Relaxed structures from a DFT study of Sn on Si's site at the Si core of the basal 30° Shockley partial in SiC (P63mc)

They can include metastable forms and reference structures, such as a clean host or a free molecule. Learned potentials proposed many of the starting structures, and made any amorphous part.

The defect in the dipole's cell (C448Si447Sn), relaxed in r2SCAN:
896
Lattice="19.1785 -20.1684 -0.681 18.2296 20.1684 0.7312 0 0 12.3107" pbc="T T T"
Si 11.868 0.265 0.046
Si 20.808 -2.199 0.132
C 15.393 -0.33 0.087
C 17.272 -17.956 0.195
Si 20.836 -17.333 0.197
C 20.887 -15.443 0.25
C 20.892 -5.354 0.239
Si 19.1 -4.729 0.227
C 19.045 -2.834 0.157
C 24.391 -2.801 0.192
Si 15.489 -2.219 0.193
Si 26.152 -2.142 0.192
C 15.553 -15.431 0.289
Si 19.114 -14.809 0.261
C 19.14 -12.913 0.291
C 24.501 -12.929 0.313
Si 15.586 -12.285 0.327
Si 20.925 -12.291 0.291
C 15.592 -10.401 0.326
C 20.931 -10.399 0.301
Si 17.369 -9.771 0.302
Si 22.712 -9.765 0.321
C 17.361 -7.878 0.283
C 22.703 -7.864 0.314
Si 15.581 -7.259 0.298
Si 20.915 -7.245 0.281
C 15.56 -5.375 0.271
Si 13.78 -4.755 0.311
Si 24.459 -4.7 0.276
C 13.74 -2.862 0.276
Si 10.249 -2.318 0.337
C 13.807 -12.897 0.367
C 10.257 -10.386 0.429
C 26.287 -10.407 0.382
Si 12.037 -9.771 0.377
Si 28.07 -9.771 0.447
C 12.033 -7.89 0.357
Si 10.253 -7.284 0.418
Si 26.278 -7.222 0.39
C 10.249 -5.412 0.422
C 26.267 -5.315 0.357
C 28.065 -7.857 0.473
Si 8.479 -4.784 0.496
C 8.487 -2.906 0.536
C 31.687 -5.366 0.598
Si 29.915 -4.718 0.569
Si 8.667 0.247 0.592
C 3.223 -2.845 0.666
Si 5 -2.222 0.651
Si 31.794 -2.194 0.724
C 5.075 -0.328 0.749
C 30.041 -2.854 0.757
C 31.889 -0.291 0.849
Si 3.327 0.312 0.778
Si 35.425 0.322 0.841
Si 30.162 0.39 0.939
C 3.426 2.202 0.874
Si 7.051 2.786 0.938
C 8.848 2.114 0.989
C 30.213 2.276 1.045
Si 33.742 2.848 0.966
C 7.09 4.683 0.995
Si 5.303 5.336 0.964
Si 7.112 7.857 1.039
Si 10.698 5.295 1.121
Si 32.02 5.383 1.075
C 10.69 7.209 1.123
Si 28.481 2.991 1.157
C 28.492 4.843 1.171
Si 26.709 5.429 1.244
C 26.708 7.304 1.234
Si 12.473 7.85 1.205
Si 28.488 7.91 1.176
C 12.466 9.751 1.214
Si 24.927 10.401 1.229
C 24.93 12.282 1.224
Si 12.479 12.913 1.247
C 24.997 2.257 1.32
C 12.498 4.682 1.258
C 23.181 4.755 1.324
Si 16.078 5.348 1.328
Si 21.403 5.374 1.344
C 16.054 7.244 1.284
C 21.384 7.265 1.31
Si 17.829 7.875 1.304
Si 23.153 7.9 1.286
C 17.82 9.764 1.292
C 23.15 9.778 1.267
Si 14.252 10.385 1.261
Si 19.598 10.398 1.293
C 14.259 12.284 1.281
C 19.606 12.292 1.3
Si 17.831 12.913 1.309
Si 23.16 12.909 1.27
C 17.857 14.803 1.34
C 23.176 14.792 1.301
Si 16.086 15.437 1.339
Si 21.412 15.431 1.337
Si 25.072 0.356 1.438
C 14.34 2.189 1.422
C 19.705 2.216 1.429
Si 12.524 2.785 1.354
Si 17.917 2.837 1.427
Si 23.221 2.867 1.374
C 17.866 4.725 1.359
C 16.138 17.333 1.402
Si 17.928 17.963 1.418
C 23.339 -0.295 1.527
Si 19.804 0.321 1.534
C 18.006 19.859 1.497
C 18.056 -0.321 1.574
Si 14.451 0.298 1.6
C 19.933 -17.959 1.722
Si 18.169 -17.328 1.742
C 16.39 -2.846 1.731
C 21.714 -2.823 1.697
Si 18.145 -2.21 1.685
Si 23.479 -2.18 1.693
C 12.662 -0.351 1.694
C 18.216 -15.439 1.795
Si 16.448 -14.803 1.827
Si 21.793 -14.816 1.797
C 21.818 -12.918 1.828
Si 18.252 -12.289 1.835
Si 23.605 -12.297 1.849
C 18.259 -10.401 1.839
Si 20.037 -9.769 1.837
C 14.694 -7.879 1.846
C 20.028 -7.873 1.822
Si 18.246 -7.253 1.815
C 18.222 -5.365 1.779
C 23.573 -5.338 1.817
Si 16.438 -4.739 1.792
Si 21.774 -4.719 1.774
C 27.212 -2.725 1.798
Si 12.827 -2.234 1.807
C 16.471 -12.911 1.856
Si 12.925 -12.27 1.917
C 12.928 -10.393 1.908
C 23.608 -10.4 1.866
Si 14.702 -9.769 1.867
Si 25.391 -9.766 1.912
C 25.383 -7.855 1.918
Si 12.913 -7.264 1.883
Si 23.593 -7.234 1.858
C 12.893 -5.378 1.867
Si 11.113 -4.757 1.944
Si 27.19 -4.662 1.894
Si 9.364 -9.772 1.976
C 9.362 -7.896 1.963
Si 7.59 -7.275 2.023
Si 28.963 -7.234 2.034
C 7.598 -5.4 2.046
C 11.066 -2.831 1.951
C 28.972 -5.334 2.056
Si 5.84 -4.75 2.106
Si 7.666 -2.259 2.117
Si 32.593 -4.725 2.163
C 5.878 -2.856 2.164
C 32.668 -2.827 2.25
Si 2.352 -2.209 2.216
Si 29.072 -2.16 2.184
C 7.827 -0.367 2.195
Si 34.452 -2.201 2.278
C 2.422 -0.314 2.295
Si 0.67 0.319 2.318
Si 6.026 0.286 2.277
C 34.53 -0.304 2.372
Si 32.771 0.334 2.412
Si 27.633 0.56 2.36
C 6.126 2.174 2.445
Si 4.345 2.819 2.43
C 29.275 -0.282 2.462
C 32.85 2.225 2.504
C 4.394 4.712 2.487
Si 9.781 2.726 2.619
Si 31.101 2.879 2.58
C 9.791 4.644 2.625
C 31.13 4.764 2.623
Si 8.001 5.307 2.558
C 8.008 7.219 2.583
C 27.62 2.379 2.718
Si 29.373 5.429 2.702
C 29.378 7.304 2.708
Si 9.793 7.846 2.651
C 9.787 9.752 2.677
Si 11.57 10.388 2.745
Si 25.851 2.923 2.83
C 25.827 4.796 2.801
Si 13.396 5.327 2.799
Si 24.054 5.4 2.847
C 13.376 7.229 2.759
C 24.043 7.285 2.822
Si 15.155 7.863 2.811
Si 20.494 7.884 2.847
Si 25.817 7.907 2.78
C 15.146 9.756 2.807
C 20.487 9.77 2.83
C 25.815 9.78 2.76
Si 16.928 10.392 2.829
Si 22.263 10.403 2.811
C 11.57 12.295 2.771
C 16.936 12.289 2.843
C 22.269 12.291 2.812
Si 15.157 12.911 2.83
Si 20.498 12.914 2.84
C 11.607 2.135 2.896
C 22.354 2.232 2.932
Si 15.239 2.823 2.95
C 15.191 4.712 2.867
C 20.527 4.736 2.894
Si 18.745 5.36 2.89
C 18.722 7.254 2.85
C 15.186 14.804 2.864
C 20.52 14.801 2.871
Si 18.753 15.435 2.889
C 18.8 17.329 2.947
C 26.052 -0.247 2.99
Si 22.442 0.337 3.046
C 17.037 2.206 2.975
Si 20.575 2.848 2.953
C 15.402 -0.334 3.131
C 20.696 -0.311 3.093
Si 17.147 0.31 3.088
C 19.042 -2.834 3.239
Si 20.805 -2.199 3.213
C 17.274 -17.955 3.273
Si 20.838 -17.333 3.272
C 20.889 -15.443 3.327
Si 19.115 -14.809 3.338
C 15.561 -5.375 3.345
C 20.89 -5.355 3.319
Si 19.099 -4.729 3.307
Si 24.475 -4.692 3.349
C 13.74 -2.866 3.332
C 24.444 -2.788 3.255
Si 15.488 -2.222 3.257
Si 26.236 -2.12 3.268
Si 11.791 0.254 3.295
C 15.555 -15.431 3.367
C 13.808 -12.897 3.446
C 19.141 -12.914 3.369
C 24.499 -12.927 3.39
Si 15.586 -12.285 3.403
Si 20.925 -12.291 3.368
C 15.592 -10.401 3.4
C 20.93 -10.4 3.378
Si 17.369 -9.771 3.378
Si 22.712 -9.767 3.399
C 12.033 -7.89 3.434
C 17.36 -7.879 3.359
C 22.701 -7.866 3.392
Si 15.581 -7.26 3.375
Si 20.914 -7.246 3.36
C 26.279 -5.303 3.427
Si 13.781 -4.757 3.384
C 10.256 -10.385 3.507
C 26.286 -10.409 3.459
Si 12.036 -9.771 3.453
Si 28.069 -9.774 3.526
Si 10.253 -7.285 3.486
Si 26.282 -7.216 3.464
C 10.248 -5.414 3.492
C 28.063 -7.864 3.552
Si 8.476 -4.79 3.585
Si 29.894 -4.702 3.628
C 8.474 -2.917 3.646
Si 10.228 -2.316 3.598
C 31.675 -5.351 3.675
C 3.224 -2.844 3.738
C 29.943 -2.803 3.719
Si 5.002 -2.222 3.72
Si 31.76 -2.187 3.784
C 5.084 -0.327 3.792
Si 3.331 0.311 3.835
Si 8.594 0.262 3.841
C 31.864 -0.291 3.94
Si 35.429 0.323 3.921
C 3.429 2.201 3.949
Si 30.105 0.359 4.015
Si 7.036 2.801 4.023
Si 33.744 2.849 4.045
Si 5.3 5.341 4.042
C 8.812 2.137 4.085
C 30.208 2.248 4.118
C 7.082 4.693 4.074
Si 7.111 7.856 4.116
C 10.218 -0.507 4.16
Si 28.476 2.934 4.24
Si 10.7 5.295 4.196
Si 32.022 5.383 4.153
C 10.691 7.209 4.198
C 12.503 4.686 4.329
C 28.488 4.809 4.251
Si 26.713 5.419 4.322
C 26.71 7.298 4.312
Si 12.474 7.849 4.282
Si 28.487 7.911 4.254
C 12.466 9.75 4.293
C 23.15 9.778 4.344
Si 14.25 10.387 4.339
Si 24.927 10.402 4.306
C 24.93 12.283 4.301
Si 12.473 12.92 4.324
Si 23.16 12.91 4.346
C 24.997 2.262 4.393
Si 12.537 2.795 4.425
Si 23.223 2.867 4.448
C 17.864 4.724 4.437
C 23.182 4.755 4.401
Si 16.076 5.347 4.406
Si 21.404 5.374 4.421
C 16.053 7.243 4.361
C 21.384 7.265 4.388
Si 17.828 7.875 4.382
Si 23.154 7.898 4.363
C 17.82 9.764 4.37
Si 19.598 10.398 4.371
C 14.255 12.289 4.359
C 19.606 12.291 4.378
Si 17.831 12.913 4.387
C 17.859 14.803 4.419
C 23.176 14.793 4.374
Si 16.089 15.437 4.418
Si 21.413 15.431 4.413
Si 25.11 0.369 4.498
C 14.357 2.19 4.494
C 19.702 2.216 4.507
Si 17.914 2.835 4.506
C 16.15 17.332 4.485
Si 17.934 17.963 4.499
C 23.36 -0.289 4.585
Si 19.793 0.321 4.613
C 18.009 19.859 4.578
C 18.038 -0.32 4.654
Si 14.536 0.297 4.662
C 19.937 -17.96 4.799
Si 18.171 -17.329 4.82
Si 21.779 -4.718 4.847
C 16.377 -2.842 4.81
C 21.728 -2.821 4.766
Si 18.136 -2.209 4.763
Si 23.501 -2.175 4.756
C 12.847 -0.367 4.75
C 18.218 -15.439 4.873
Si 16.449 -14.803 4.905
Si 21.79 -14.813 4.876
C 16.472 -12.91 4.934
C 21.817 -12.915 4.906
Si 18.252 -12.289 4.913
Si 23.605 -12.297 4.927
C 18.258 -10.401 4.917
C 23.608 -10.4 4.944
Si 14.707 -9.774 4.945
Si 20.037 -9.769 4.914
C 14.705 -7.892 4.924
C 20.026 -7.874 4.899
Si 18.243 -7.253 4.892
Si 23.594 -7.234 4.932
C 12.927 -5.417 4.944
C 18.217 -5.364 4.856
C 23.578 -5.338 4.887
Si 16.433 -4.737 4.87
C 27.196 -2.733 4.887
Si 12.872 -2.261 4.881
Si 12.925 -12.268 4.993
C 12.928 -10.392 4.985
Si 25.392 -9.765 4.988
C 9.365 -7.888 5.041
C 25.384 -7.853 4.991
Si 12.929 -7.284 4.961
Si 11.153 -4.837 5.018
Si 27.186 -4.662 4.974
C 11.166 -3.008 5.02
Si 9.366 -9.768 5.054
Si 7.588 -7.276 5.102
Si 28.963 -7.232 5.108
C 7.591 -5.404 5.126
C 28.971 -5.329 5.125
Si 5.83 -4.755 5.184
Si 32.588 -4.725 5.237
C 5.845 -2.869 5.244
Si 7.603 -2.251 5.199
Si 29.024 -2.147 5.223
C 32.649 -2.829 5.307
Si 2.361 -2.209 5.295
Si 34.445 -2.201 5.346
C 7.615 -0.358 5.296
C 2.442 -0.313 5.371
C 34.532 -0.305 5.445
Si 0.68 0.318 5.396
Si 5.93 0.302 5.369
C 29.162 -0.26 5.524
Si 32.777 0.332 5.477
C 6.101 2.187 5.525
Si 4.334 2.83 5.51
C 32.852 2.223 5.579
Si 31.1 2.867 5.648
C 4.388 4.719 5.565
Si 8.003 5.307 5.635
Si 9.8 2.739 5.687
C 9.797 4.651 5.701
C 31.129 4.757 5.696
C 8.008 7.218 5.661
Si 9.793 7.844 5.729
C 27.591 2.375 5.787
Si 29.374 5.425 5.769
C 13.375 7.226 5.838
C 29.379 7.301 5.781
C 9.788 9.749 5.754
C 25.816 9.781 5.837
Si 11.57 10.388 5.822
C 11.569 12.296 5.848
C 10.244 -0.515 5.899
Si 25.837 2.93 5.903
C 15.189 4.711 5.948
C 25.822 4.8 5.881
Si 13.393 5.324 5.88
Si 24.051 5.402 5.924
C 18.722 7.254 5.928
C 24.043 7.286 5.9
Si 15.154 7.863 5.888
Si 20.495 7.884 5.924
Si 25.818 7.907 5.856
C 15.145 9.756 5.884
C 20.488 9.77 5.908
Si 16.927 10.392 5.906
Si 22.264 10.403 5.888
C 16.935 12.289 5.92
C 22.271 12.292 5.889
Si 15.156 12.913 5.908
Si 20.499 12.915 5.917
C 15.184 14.805 5.94
C 20.523 14.802 5.948
C 25.946 -0.285 6.046
C 11.638 2.153 5.955
C 22.358 2.23 6.008
Si 15.235 2.822 6.031
Si 20.577 2.847 6.03
C 20.528 4.736 5.971
Si 18.746 5.36 5.967
Si 18.756 15.436 5.966
C 18.809 17.33 6.025
Si 22.452 0.335 6.111
Si 27.588 0.555 6.147
C 17.034 2.206 6.057
C 15.393 -0.33 6.242
C 20.702 -0.312 6.163
Si 11.868 0.265 6.202
Si 17.143 0.311 6.186
C 17.274 -17.955 6.35
C 19.044 -2.834 6.31
C 24.425 -2.803 6.333
Si 15.488 -2.219 6.348
Si 20.807 -2.2 6.282
Si 26.204 -2.141 6.342
Si 20.837 -17.333 6.352
C 15.555 -15.431 6.443
C 20.888 -15.443 6.405
Si 19.114 -14.809 6.417
C 19.141 -12.914 6.447
Si 20.925 -12.291 6.446
C 17.36 -7.879 6.438
Si 20.914 -7.247 6.435
C 15.56 -5.375 6.426
C 20.89 -5.356 6.392
Si 19.1 -4.729 6.381
Si 24.468 -4.701 6.426
C 13.739 -2.862 6.431
C 13.808 -12.896 6.521
C 24.501 -12.93 6.468
Si 15.586 -12.284 6.481
C 15.592 -10.401 6.481
C 20.93 -10.4 6.456
C 26.286 -10.41 6.535
Si 12.036 -9.771 6.532
Si 17.369 -9.771 6.457
Si 22.711 -9.767 6.475
C 12.033 -7.89 6.512
C 22.701 -7.866 6.467
Si 15.581 -7.26 6.453
Si 26.281 -7.219 6.54
C 26.275 -5.307 6.504
Si 13.78 -4.755 6.467
Si 10.249 -2.318 6.492
C 10.257 -10.387 6.584
Si 28.069 -9.776 6.602
C 28.062 -7.866 6.626
Si 10.253 -7.283 6.573
C 10.249 -5.412 6.577
Si 8.479 -4.784 6.651
Si 29.895 -4.705 6.69
C 8.487 -2.906 6.691
C 29.943 -2.806 6.734
Si 8.667 0.247 6.747
C 31.676 -5.353 6.75
C 3.224 -2.845 6.823
Si 5.001 -2.222 6.807
Si 31.762 -2.195 6.844
C 5.075 -0.328 6.905
Si 3.327 0.312 6.934
C 31.881 -0.298 6.998
Si 35.426 0.323 6.996
C 3.427 2.202 7.03
Si 30.143 0.345 7.077
C 8.848 2.114 7.144
Si 7.051 2.786 7.093
Si 33.744 2.848 7.12
Si 5.303 5.336 7.119
C 30.204 2.246 7.188
C 7.09 4.683 7.151
Si 32.022 5.384 7.226
Si 7.111 7.855 7.193
Si 28.48 2.972 7.306
C 28.491 4.829 7.324
Si 10.698 5.294 7.277
C 10.69 7.208 7.278
Si 28.488 7.909 7.33
C 12.498 4.682 7.413
Si 26.711 5.422 7.399
C 16.053 7.244 7.438
C 26.709 7.3 7.389
Si 12.473 7.85 7.36
Si 23.154 7.898 7.441
C 12.466 9.749 7.369
C 17.82 9.764 7.447
C 23.15 9.777 7.422
Si 14.25 10.387 7.416
Si 19.598 10.398 7.448
Si 24.927 10.401 7.384
C 14.255 12.288 7.437
C 24.93 12.282 7.379
Si 12.474 12.919 7.402
Si 23.16 12.909 7.426
C 24.996 2.252 7.474
Si 12.524 2.785 7.509
Si 23.222 2.865 7.528
C 17.865 4.725 7.514
C 23.182 4.753 7.479
Si 16.077 5.348 7.483
Si 21.404 5.373 7.499
C 21.385 7.265 7.465
Si 17.829 7.875 7.459
C 19.606 12.291 7.455
Si 17.831 12.913 7.463
C 17.859 14.803 7.495
C 23.176 14.792 7.457
Si 16.089 15.437 7.494
Si 21.413 15.431 7.493
Si 25.067 0.351 7.59
C 14.34 2.189 7.578
C 19.705 2.215 7.583
Si 17.917 2.836 7.582
C 16.148 17.332 7.554
Si 17.933 17.963 7.572
C 18.056 -0.322 7.729
C 23.335 -0.299 7.677
Si 19.804 0.32 7.689
C 18.007 19.859 7.652
C 21.712 -2.826 7.841
Si 18.145 -2.21 7.839
Si 23.478 -2.186 7.83
C 12.662 -0.352 7.849
Si 14.451 0.298 7.755
C 19.933 -17.959 7.877
Si 18.169 -17.328 7.897
C 18.222 -5.365 7.933
Si 16.438 -4.739 7.947
Si 21.773 -4.721 7.924
C 16.39 -2.846 7.886
C 18.217 -15.439 7.951
Si 16.448 -14.803 7.982
Si 21.793 -14.817 7.953
C 16.471 -12.911 8.011
C 21.818 -12.918 7.983
Si 18.252 -12.289 7.99
Si 23.605 -12.297 8.004
C 18.259 -10.401 7.995
C 23.607 -10.401 8.021
Si 14.702 -9.769 8.022
Si 20.037 -9.769 7.992
C 14.694 -7.879 8.002
C 20.028 -7.873 7.977
Si 12.913 -7.264 8.039
Si 18.246 -7.253 7.97
Si 23.592 -7.238 8.009
C 12.893 -5.378 8.022
C 23.572 -5.343 7.963
Si 27.187 -4.668 8.049
C 27.2 -2.73 7.961
Si 12.827 -2.234 7.963
Si 12.925 -12.27 8.071
C 12.928 -10.394 8.063
Si 9.364 -9.772 8.131
Si 25.391 -9.768 8.064
C 9.362 -7.896 8.118
C 25.382 -7.86 8.065
Si 11.113 -4.757 8.099
C 11.066 -2.831 8.106
Si 7.59 -7.275 8.178
Si 28.962 -7.238 8.18
C 7.599 -5.4 8.201
C 28.971 -5.34 8.189
Si 5.84 -4.75 8.261
Si 32.592 -4.728 8.312
C 5.878 -2.856 8.32
Si 7.666 -2.259 8.273
Si 29.062 -2.17 8.26
C 32.664 -2.829 8.37
Si 2.352 -2.209 8.372
Si 34.449 -2.202 8.416
C 7.827 -0.367 8.351
C 2.422 -0.314 8.45
Si 6.027 0.286 8.433
C 34.526 -0.305 8.523
Si 0.67 0.319 8.473
Si 27.63 0.543 8.51
C 29.272 -0.297 8.628
Si 32.767 0.332 8.56
C 6.126 2.174 8.6
Si 4.345 2.819 8.586
C 4.394 4.711 8.643
C 32.849 2.224 8.654
Si 31.1 2.881 8.72
Si 8.001 5.307 8.714
C 8.008 7.218 8.738
Si 9.781 2.726 8.775
C 9.791 4.644 8.78
C 31.13 4.765 8.769
Si 9.793 7.846 8.807
C 9.787 9.751 8.832
C 27.619 2.365 8.871
Si 29.372 5.426 8.852
C 13.376 7.228 8.915
C 29.377 7.302 8.861
Si 25.818 7.906 8.934
C 25.815 9.78 8.915
Si 11.57 10.387 8.899
C 11.57 12.293 8.925
Si 25.851 2.918 8.984
C 15.191 4.712 9.022
C 20.527 4.736 9.049
C 25.828 4.793 8.956
Si 13.396 5.327 8.954
Si 18.745 5.36 9.045
Si 24.054 5.398 9.002
C 18.722 7.254 9.005
C 24.043 7.283 8.977
Si 15.155 7.863 8.965
Si 20.494 7.884 9.002
C 15.146 9.755 8.961
C 20.487 9.77 8.985
Si 16.928 10.392 8.984
Si 22.263 10.403 8.965
C 16.936 12.288 8.997
C 22.269 12.291 8.967
Si 15.157 12.911 8.985
Si 20.498 12.914 8.995
C 15.187 14.803 9.016
C 20.52 14.801 9.026
Si 18.753 15.435 9.044
C 26.041 -0.255 9.142
C 11.607 2.135 9.052
C 17.037 2.205 9.131
C 22.355 2.23 9.087
Si 15.239 2.823 9.105
Si 20.576 2.847 9.108
C 18.801 17.329 9.102
C 20.695 -0.312 9.246
Si 17.148 0.31 9.243
Si 22.442 0.334 9.2
C 15.402 -0.334 9.286
C 17.272 -17.956 9.427
Si 20.837 -17.334 9.428
C 19.042 -2.834 9.392
C 24.404 -2.797 9.391
Si 15.489 -2.222 9.413
Si 20.805 -2.2 9.363
Si 26.177 -2.137 9.4
C 15.554 -15.431 9.521
C 20.888 -15.443 9.483
Si 19.114 -14.809 9.494
C 19.141 -12.914 9.524
C 24.499 -12.926 9.546
Si 20.925 -12.291 9.524
C 20.93 -10.4 9.534
Si 17.369 -9.771 9.534
C 17.361 -7.879 9.514
C 22.702 -7.866 9.546
Si 15.582 -7.26 9.531
Si 20.915 -7.246 9.514
C 15.561 -5.375 9.5
C 20.89 -5.355 9.472
Si 13.781 -4.757 9.539
Si 19.1 -4.729 9.461
Si 24.463 -4.699 9.497
C 13.741 -2.866 9.488
Si 11.791 0.254 9.45
C 13.808 -12.897 9.599
Si 15.586 -12.285 9.558
C 15.593 -10.401 9.555
C 26.287 -10.408 9.614
Si 12.037 -9.771 9.608
Si 22.712 -9.767 9.554
C 12.033 -7.89 9.589
Si 10.253 -7.285 9.642
Si 26.277 -7.228 9.612
C 10.248 -5.415 9.647
C 26.266 -5.326 9.568
C 10.256 -10.385 9.662
Si 28.071 -9.772 9.682
C 28.065 -7.859 9.706
Si 8.477 -4.79 9.74
Si 29.911 -4.737 9.746
C 30.021 -2.876 9.695
C 31.688 -5.372 9.826
C 8.475 -2.917 9.802
Si 10.229 -2.316 9.753
C 3.223 -2.844 9.894
Si 5.002 -2.222 9.876
Si 31.774 -2.196 9.904
C 5.084 -0.327 9.948
Si 3.331 0.311 9.991
Si 8.594 0.262 9.997
C 31.86 -0.293 10.092
Si 35.426 0.322 10.074
C 3.429 2.201 10.104
Si 30.118 0.402 10.16
C 8.812 2.137 10.241
Si 7.036 2.801 10.178
Si 33.742 2.849 10.198
C 7.082 4.693 10.23
Si 5.3 5.341 10.198
C 10.218 -0.507 10.315
C 30.216 2.278 10.258
Si 32.021 5.383 10.304
Si 7.111 7.857 10.272
Si 28.474 2.941 10.391
C 28.486 4.814 10.403
Si 10.7 5.295 10.351
C 10.691 7.209 10.354
Si 12.474 7.849 10.438
Si 28.487 7.912 10.408
C 12.466 9.75 10.448
C 24.997 2.264 10.55
C 12.503 4.686 10.485
Si 26.711 5.422 10.477
C 16.053 7.243 10.516
C 21.384 7.265 10.543
C 26.709 7.3 10.466
Si 17.829 7.874 10.537
Si 23.153 7.899 10.517
C 17.82 9.763 10.525
C 23.15 9.778 10.499
Si 14.252 10.383 10.494
Si 19.598 10.398 10.526
Si 24.927 10.402 10.461
C 14.26 12.282 10.514
C 19.606 12.291 10.533
C 24.93 12.283 10.456
Si 12.48 12.91 10.479
Si 17.831 12.913 10.542
Si 23.16 12.91 10.501
C 23.176 14.793 10.529
C 14.357 2.19 10.65
Si 12.537 2.795 10.58
Si 23.223 2.867 10.603
C 17.864 4.724 10.592
C 23.181 4.755 10.556
Si 16.076 5.347 10.561
Si 21.404 5.374 10.575
C 17.857 14.803 10.573
Si 16.087 15.436 10.572
Si 21.413 15.431 10.568
C 16.14 17.332 10.634
C 23.358 -0.29 10.741
Si 25.109 0.37 10.653
C 19.703 2.215 10.663
Si 17.914 2.835 10.661
Si 17.928 17.963 10.652
C 18.006 19.859 10.732
C 18.039 -0.32 10.81
Si 14.536 0.297 10.817
Si 19.794 0.319 10.769
C 21.719 -2.822 10.921
Si 18.138 -2.209 10.918
Si 23.487 -2.177 10.908
C 12.847 -0.367 10.906
C 19.935 -17.96 10.954
Si 18.169 -17.329 10.974
C 18.216 -15.439 11.028
Si 21.789 -14.812 11.031
Si 18.244 -7.252 11.048
C 18.219 -5.364 11.012
C 23.575 -5.338 11.043
Si 16.433 -4.737 11.025
Si 21.776 -4.718 11.003
C 16.379 -2.842 10.965
C 26.99 -2.802 11.005
Si 12.873 -2.261 11.036
Si 16.447 -14.803 11.06
C 16.471 -12.91 11.089
C 21.816 -12.915 11.061
Si 12.925 -12.269 11.148
Si 18.252 -12.289 11.068
Si 23.605 -12.297 11.083
C 12.929 -10.392 11.14
C 18.258 -10.401 11.072
C 23.608 -10.4 11.1
Si 14.707 -9.774 11.1
Si 20.037 -9.769 11.07
Si 25.391 -9.765 11.144
C 14.705 -7.892 11.079
C 20.027 -7.873 11.055
C 25.384 -7.855 11.147
Si 12.93 -7.284 11.116
Si 23.594 -7.234 11.088
C 12.927 -5.417 11.099
Si 27.143 -4.692 11.12
Si 9.366 -9.768 11.21
C 9.365 -7.888 11.196
Si 11.154 -4.837 11.173
C 11.167 -3.008 11.176
Si 7.589 -7.277 11.257
Si 28.963 -7.22 11.264
C 7.591 -5.404 11.281
C 28.971 -5.301 11.278
Si 5.83 -4.756 11.339
Si 32.587 -4.731 11.391
C 5.845 -2.87 11.399
Si 7.603 -2.251 11.355
Si 2.358 -2.209 11.45
Sn 28.983 -2.141 11.376
C 32.638 -2.83 11.459
Si 34.438 -2.203 11.499
C 7.615 -0.358 11.451
C 2.44 -0.314 11.526
Si 5.93 0.302 11.524
C 34.531 -0.306 11.599
Si 0.678 0.317 11.55
Si 32.777 0.331 11.633
C 29.188 -0.068 11.706
C 6.101 2.188 11.68
C 32.85 2.224 11.733
Si 4.334 2.831 11.666
C 4.388 4.719 11.721
Si 9.8 2.739 11.842
Si 31.102 2.88 11.802
Si 8.003 5.308 11.791
C 8.008 7.219 11.816
C 27.581 2.412 11.948
C 9.797 4.651 11.857
C 31.13 4.765 11.85
Si 29.373 5.43 11.923
C 29.378 7.304 11.935
Si 9.793 7.846 11.884
C 9.787 9.751 11.91
C 25.816 4.812 12.036
Si 13.393 5.324 12.035
C 13.375 7.226 11.994
Si 15.155 7.862 12.044
Si 25.817 7.909 12.011
C 15.146 9.754 12.039
C 25.816 9.783 11.992
Si 11.569 10.39 11.977
Si 22.264 10.404 12.043
C 11.569 12.298 12.004
C 22.27 12.292 12.045
C 10.244 -0.515 12.054
C 11.638 2.153 12.111
Si 25.829 2.947 12.06
C 15.19 4.711 12.103
C 20.528 4.736 12.127
Si 18.746 5.36 12.123
Si 24.047 5.408 12.079
C 18.722 7.254 12.083
C 24.04 7.29 12.055
Si 20.494 7.885 12.079
C 20.488 9.77 12.063
Si 16.928 10.391 12.062
C 16.936 12.288 12.075
Si 15.157 12.911 12.063
Si 20.498 12.915 12.072
C 15.185 14.804 12.095
C 20.521 14.802 12.104
Si 18.754 15.436 12.121
C 25.952 -0.279 12.201
C 17.034 2.206 12.213
C 22.359 2.23 12.164
Si 15.235 2.822 12.186
Si 20.578 2.847 12.186
C 18.803 17.33 12.18
C 20.704 -0.311 12.32
Si 17.143 0.311 12.341
Si 22.454 0.336 12.269
Si 27.577 0.607 12.321
